Relaxed structures from a DFT study of these cases:
- bulk polar (Pca21) ZrO2; stress-free
- bulk fcc Pt; stress-free
- a shorted capacitor of polar (Pca21) ZrO2 (111) between Pt(111) electrodes; 6 cation planes thick, fcc Pt strained to fit the film, abrupt single-domain model

They can include metastable forms, forms that only their symmetry keeps from distorting, and reference structures, such as a clean host or a free molecule. Many lattices were held, and may come from another functional. Learned potentials proposed many of the starting structures, and made any amorphous part.

A periodic stack of film and electrode (48 O, 35 Pt and 24 Zr atoms), relaxed in r2SCAN+rVV10 with its third lattice vector free:
107
Lattice="-3.5037 6.2559 0 -7.3049 0 0 2.9251 2.9228 29.9431" pbc="T T T"
Zr -8.875 3.351 0.146
O -3.332 2.107 0.516
O -8.959 5.446 0.93
O -6.907 3.126 0.978
O -0.508 0.511 1.691
O -4.514 3.819 1.966
O -6.77 6.354 2.119
O -1.761 3.319 2.298
O -5.407 1.259 2.812
Zr -3.439 2.13 2.786
Zr -7.199 2.21 2.881
Zr -8.609 5.381 2.998
Zr -5.076 5.461 3.069
O -6.872 4.221 3.521
O -1.618 1.306 3.828
O -3.125 5.198 3.896
O -3.999 2.63 4.679
O -8.019 5.952 4.983
O -6.761 2.226 5.099
O -5.262 5.443 5.219
O -1.607 3.394 5.735
Zr -6.938 4.254 5.758
Zr -1.306 1.26 5.933
Zr -3.411 4.331 5.855
Zr -5.079 1.336 6.043
O -3.092 6.343 6.474
O -5.125 3.45 6.8
O -3.108 1.078 6.869
O -7.509 4.753 7.657
O -0.704 1.838 7.928
O -2.951 4.346 8.05
O -5.262 1.311 8.186
O -5.109 5.527 8.673
Zr -3.147 6.38 8.72
Zr -6.915 6.452 8.823
Zr -4.806 3.396 8.898
Zr -1.271 3.464 9.003
O -3.088 2.21 9.441
O -6.604 3.207 9.842
O -8.642 5.578 9.778
O -3.736 6.899 10.613
O -4.17 4.009 10.84
O -6.453 6.446 11.008
O -1.446 3.444 11.16
O -5.11 1.388 11.663
Zr -3.144 2.25 11.651
Zr 0.37 2.308 11.774
Zr -8.293 5.503 11.869
Zr -4.757 5.57 12.003
O -6.54 4.323 12.426
O -1.383 1.446 12.755
O -2.786 5.424 12.827
O -3.836 2.938 13.426
O -7.558 6.156 13.798
O 0.778 2.303 13.943
O -4.923 5.605 14.194
O -1.262 3.642 14.493
Zr -6.66 4.381 14.637
Zr -4.798 1.464 14.793
Zr -3.132 4.388 14.793
Zr -4.457 7.625 14.831
O -2.638 6.468 15.352
O -2.861 1.779 15.503
O -4.952 3.487 15.586
Pt -7.216 5.076 17.317
Pt -1.965 6.825 17.446
Pt -0.495 2.425 17.472
Pt -6.608 7.769 17.54
Pt -5.2 3.324 17.631
Pt -2.534 4.217 17.594
Pt -4.608 6.001 17.572
Pt -7.754 6.657 19.768
Pt 1.037 2.191 19.878
Pt -3.64 3.084 19.931
Pt -0.99 3.988 19.915
Pt -5.709 4.878 19.93
Pt -3.07 5.763 19.942
Pt -5.097 7.561 19.898
Pt -2.039 2.838 22.211
Pt -1.436 5.534 22.208
Pt -6.148 6.41 22.198
Pt -3.508 7.306 22.214
Pt -8.178 8.198 22.206
Pt 0.594 3.736 22.26
Pt -4.092 4.629 22.27
Pt -0.395 2.564 24.53
Pt -2.419 4.357 24.513
Pt -1.859 7.026 24.511
Pt -6.529 7.921 24.507
Pt -5.074 3.452 24.552
Pt 0.193 5.272 24.638
Pt -4.487 6.123 24.583
Pt -3.375 3.138 26.823
Pt -4.831 7.581 26.831
Pt -2.755 5.816 26.926
Pt -2.209 8.481 26.877
Pt -0.77 3.986 26.957
Pt -5.409 4.872 26.952
Pt -0.176 6.673 26.975
O -4.908 7.582 28.834
O -5.358 4.639 29
O -0.323 7.2 29.121
O -2.612 4.209 29.446
Zr -4.323 2.979 29.741
O -2.511 8.338 29.721
Zr -0.862 3.015 29.923
Zr -2.164 6.206 29.928
